Relaxed structures from a DFT study of Ga2O3 (C2/m); β-gallia-type structure, axes b < c < a, β = 104°, in shear on (100) along [00-1]

They can include metastable forms, forms that only their symmetry keeps from distorting, and reference structures, such as a clean host or a free molecule. Many lattices were held, and may come from another functional.

The crystal (Ga2O3), relaxed in r2SCAN with its shear strain held at 1.4% and its other strains free:
{"group": "C2/m", "cell": {"a": 12.31, "b": 3.045, "c": 5.823, "beta": 104.56}, "sites": [["Ga", "4i", 0.091, 0, 0.7927], ["Ga", "4i", 0.1583, 0.5, 0.3136], ["O", "4i", 0.004, 0.5, 0.7431], ["O", "4i", 0.1643, 0, 0.1091], ["O", "4i", 0.1733, 0, 0.5627]]}

The crystal (Ga2O3), relaxed in r2SCAN with its shear strain held at 3.5% and its other strains free:
{"group": "C2/m", "cell": {"a": 12.364, "b": 3.046, "c": 5.83, "beta": 105.71}, "sites": [["Ga", "4i", 0.0914, 0, 0.2899], ["Ga", "4i", 0.1578, 0.5, 0.8126], ["O", "4i", 0.0042, 0.5, 0.242], ["O", "4i", 0.1639, 0, 0.6093], ["O", "4i", 0.1734, 0, 0.0624]]}

The crystal (Ga2O3), relaxed in r2SCAN with its shear strain held at 7% and its other strains free:
{"group": "C2/m", "cell": {"a": 12.473, "b": 3.047, "c": 5.835, "beta": 107.59}, "sites": [["Ga", "4i", 0.0922, 0, 0.2844], ["Ga", "4i", 0.1565, 0.5, 0.8103], ["O", "4i", 0.0048, 0.5, 0.2398], ["O", "4i", 0.1631, 0, 0.6091], ["O", "4i", 0.1736, 0, 0.0615]]}

The crystal (Ga2O3), relaxed in r2SCAN with its shear strain held at 10.5% and its other strains free:
{"group": "C2/m", "cell": {"a": 12.606, "b": 3.047, "c": 5.837, "beta": 109.4}, "sites": [["Ga", "4i", 0.0931, 0, 0.7804], ["Ga", "4i", 0.1548, 0.5, 0.3094], ["O", "4i", 0.0056, 0.5, 0.7379], ["O", "4i", 0.162, 0, 0.1102], ["O", "4i", 0.1738, 0, 0.5615]]}

The crystal (Ga2O3), relaxed in r2SCAN with its shear strain held at 14% and its other strains free:
{"group": "C2/m", "cell": {"a": 12.798, "b": 3.044, "c": 5.824, "beta": 111.05}, "sites": [["Ga", "4i", 0.093, 0, 0.2762], ["Ga", "4i", 0.1533, 0.5, 0.8092], ["O", "4i", 0.0058, 0.5, 0.2357], ["O", "4i", 0.1604, 0, 0.6109], ["O", "4i", 0.174, 0, 0.0623]]}

The crystal (Ga2O3), relaxed in r2SCAN with its shear strain held at 17.5% and its other strains free:
{"group": "C2/m", "cell": {"a": 13.023, "b": 3.041, "c": 5.805, "beta": 112.6}, "sites": [["Ga", "4i", 0.093, 0, 0.2724], ["Ga", "4i", 0.1512, 0.5, 0.8097], ["O", "4i", 0.0062, 0.5, 0.2335], ["O", "4i", 0.1582, 0, 0.6124], ["O", "4i", 0.1743, 0, 0.0642]]}

The crystal (Ga2O3), relaxed in r2SCAN with its shear strain held at 21.88% and its other strains free:
{"group": "C2/m", "cell": {"a": 13.48, "b": 3.025, "c": 5.759, "beta": 114.1}, "sites": [["Ga", "4i", 0.0925, 0, 0.2736], ["Ga", "4i", 0.1465, 0.5, 0.8165], ["O", "4i", 0.0071, 0.5, 0.2333], ["O", "4i", 0.1549, 0, 0.6201], ["O", "4i", 0.1729, 0, 0.0712]]}

The crystal (Ga2O3), relaxed in r2SCAN with its shear strain held at 21% and its other strains free:
{"group": "C2/m", "cell": {"a": 13.343, "b": 3.031, "c": 5.773, "beta": 113.9}, "sites": [["Ga", "4i", 0.0925, 0, 0.7714], ["Ga", "4i", 0.1483, 0.5, 0.3132], ["O", "4i", 0.0066, 0.5, 0.7325], ["O", "4i", 0.1557, 0, 0.1166], ["O", "4i", 0.1738, 0, 0.5686]]}

The crystal (Ga2O3), relaxed in PBEsol with its shear strain held at 1.4% and its other strains free:
{"group": "C2/m", "cell": {"a": 12.322, "b": 3.052, "c": 5.823, "beta": 104.49}, "sites": [["Ga", "4i", 0.0909, 0, 0.7932], ["Ga", "4i", 0.1584, 0.5, 0.3136], ["O", "4i", 0.004, 0.5, 0.7433], ["O", "4i", 0.1653, 0, 0.1096], ["O", "4i", 0.1732, 0, 0.5621]]}

The crystal (Ga2O3), relaxed in PBEsol with its shear strain held at 3.5% and its other strains free:
{"group": "C2/m", "cell": {"a": 12.373, "b": 3.053, "c": 5.83, "beta": 105.65}, "sites": [["Ga", "4i", 0.0916, 0, 0.7902], ["Ga", "4i", 0.1577, 0.5, 0.3124], ["O", "4i", 0.0044, 0.5, 0.7422], ["O", "4i", 0.165, 0, 0.1097], ["O", "4i", 0.1733, 0, 0.5615]]}

The crystal (Ga2O3), relaxed in PBEsol with its shear strain held at 7% and its other strains free:
{"group": "C2/m", "cell": {"a": 12.483, "b": 3.053, "c": 5.836, "beta": 107.52}, "sites": [["Ga", "4i", 0.0924, 0, 0.285], ["Ga", "4i", 0.1564, 0.5, 0.8105], ["O", "4i", 0.005, 0.5, 0.2402], ["O", "4i", 0.1643, 0, 0.6099], ["O", "4i", 0.1734, 0, 0.0607]]}

The crystal (Ga2O3), relaxed in PBEsol with its shear strain held at 10.5% and its other strains free:
{"group": "C2/m", "cell": {"a": 12.626, "b": 3.053, "c": 5.834, "beta": 109.31}, "sites": [["Ga", "4i", 0.0928, 0, 0.28], ["Ga", "4i", 0.155, 0.5, 0.8089], ["O", "4i", 0.0054, 0.5, 0.2381], ["O", "4i", 0.1631, 0, 0.6101], ["O", "4i", 0.1737, 0, 0.0604]]}

The crystal (Ga2O3), relaxed in PBEsol with its shear strain held at 14% and its other strains free:
{"group": "C2/m", "cell": {"a": 12.802, "b": 3.051, "c": 5.823, "beta": 111.0}, "sites": [["Ga", "4i", 0.093, 0, 0.2752], ["Ga", "4i", 0.1533, 0.5, 0.8079], ["O", "4i", 0.0058, 0.5, 0.2358], ["O", "4i", 0.1616, 0, 0.6107], ["O", "4i", 0.174, 0, 0.0608]]}

The crystal (Ga2O3), relaxed in PBEsol with its shear strain held at 17.5% and its other strains free:
{"group": "C2/m", "cell": {"a": 13.023, "b": 3.048, "c": 5.804, "beta": 112.56}, "sites": [["Ga", "4i", 0.0928, 0, 0.7714], ["Ga", "4i", 0.1514, 0.5, 0.3083], ["O", "4i", 0.0061, 0.5, 0.7337], ["O", "4i", 0.1597, 0, 0.112], ["O", "4i", 0.1742, 0, 0.5626]]}

The crystal (Ga2O3), relaxed in PBEsol with its shear strain held at 21% and its other strains free:
{"group": "C2/m", "cell": {"a": 13.321, "b": 3.041, "c": 5.775, "beta": 113.91}, "sites": [["Ga", "4i", 0.0924, 0, 0.7695], ["Ga", "4i", 0.1488, 0.5, 0.3112], ["O", "4i", 0.0064, 0.5, 0.7324], ["O", "4i", 0.1571, 0, 0.1155], ["O", "4i", 0.174, 0, 0.5669]]}

The crystal (Ga2O3), relaxed in PBEsol with its shear strain held at 22.32% and its other strains free:
{"group": "C2/m", "cell": {"a": 13.504, "b": 3.033, "c": 5.757, "beta": 114.26}, "sites": [["Ga", "4i", 0.0921, 0, 0.7706], ["Ga", "4i", 0.1468, 0.5, 0.3142], ["O", "4i", 0.0068, 0.5, 0.733], ["O", "4i", 0.1559, 0, 0.1188], ["O", "4i", 0.1731, 0, 0.5695]]}

The crystal (Ga2O3), relaxed in PBEsol with its shear strain held at 21.88% and its other strains free:
{"group": "C2/m", "cell": {"a": 13.441, "b": 3.035, "c": 5.763, "beta": 114.15}, "sites": [["Ga", "4i", 0.0923, 0, 0.2702], ["Ga", "4i", 0.1474, 0.5, 0.8131], ["O", "4i", 0.0067, 0.5, 0.2328], ["O", "4i", 0.1564, 0, 0.6177], ["O", "4i", 0.1734, 0, 0.0684]]}

The crystal (Ga2O3), relaxed in RPBE with its shear strain held at 1.4% and its other strains free:
{"group": "C2/m", "cell": {"a": 12.639, "b": 3.111, "c": 5.937, "beta": 104.44}, "sites": [["Ga", "4i", 0.0899, 0, 0.2928], ["Ga", "4i", 0.1579, 0.5, 0.8136], ["O", "4i", 0.0044, 0.5, 0.2422], ["O", "4i", 0.1623, 0, 0.6093], ["O", "4i", 0.174, 0, 0.0651]]}

The crystal (Ga2O3), relaxed in RPBE with its shear strain held at 3.5% and its other strains free:
{"group": "C2/m", "cell": {"a": 12.696, "b": 3.112, "c": 5.943, "beta": 105.6}, "sites": [["Ga", "4i", 0.0904, 0, 0.7899], ["Ga", "4i", 0.1573, 0.5, 0.3126], ["O", "4i", 0.0047, 0.5, 0.7411], ["O", "4i", 0.1619, 0, 0.1095], ["O", "4i", 0.174, 0, 0.5647]]}

The crystal (Ga2O3), relaxed in RPBE with its shear strain held at 7% and its other strains free:
{"group": "C2/m", "cell": {"a": 12.822, "b": 3.112, "c": 5.948, "beta": 107.45}, "sites": [["Ga", "4i", 0.0911, 0, 0.7853], ["Ga", "4i", 0.156, 0.5, 0.3114], ["O", "4i", 0.0052, 0.5, 0.7391], ["O", "4i", 0.1609, 0, 0.1099], ["O", "4i", 0.1741, 0, 0.5643]]}

The crystal (Ga2O3), relaxed in RPBE with its shear strain held at 10.5% and its other strains free:
{"group": "C2/m", "cell": {"a": 12.988, "b": 3.11, "c": 5.942, "beta": 109.19}, "sites": [["Ga", "4i", 0.0915, 0, 0.7808], ["Ga", "4i", 0.1544, 0.5, 0.3106], ["O", "4i", 0.0057, 0.5, 0.7371], ["O", "4i", 0.1597, 0, 0.1107], ["O", "4i", 0.1742, 0, 0.5643]]}

The crystal (Ga2O3), relaxed in RPBE with its shear strain held at 14% and its other strains free:
{"group": "C2/m", "cell": {"a": 13.199, "b": 3.105, "c": 5.928, "beta": 110.82}, "sites": [["Ga", "4i", 0.0917, 0, 0.777], ["Ga", "4i", 0.1524, 0.5, 0.3107], ["O", "4i", 0.0062, 0.5, 0.7355], ["O", "4i", 0.1583, 0, 0.112], ["O", "4i", 0.1742, 0, 0.5649]]}

The crystal (Ga2O3), relaxed in RPBE with its shear strain held at 17.5% and its other strains free:
{"group": "C2/m", "cell": {"a": 13.527, "b": 3.093, "c": 5.896, "beta": 112.17}, "sites": [["Ga", "4i", 0.0916, 0, 0.7754], ["Ga", "4i", 0.149, 0.5, 0.3137], ["O", "4i", 0.007, 0.5, 0.735], ["O", "4i", 0.1563, 0, 0.1158], ["O", "4i", 0.1732, 0, 0.5674]]}

The crystal (Ga2O3), relaxed in RPBE with its shear strain held at 17.94% and its other strains free:
{"group": "C2/m", "cell": {"a": 13.609, "b": 3.089, "c": 5.888, "beta": 112.26}, "sites": [["Ga", "4i", 0.0916, 0, 0.276], ["Ga", "4i", 0.148, 0.5, 0.8149], ["O", "4i", 0.0073, 0.5, 0.2355], ["O", "4i", 0.156, 0, 0.6171], ["O", "4i", 0.1726, 0, 0.0681]]}
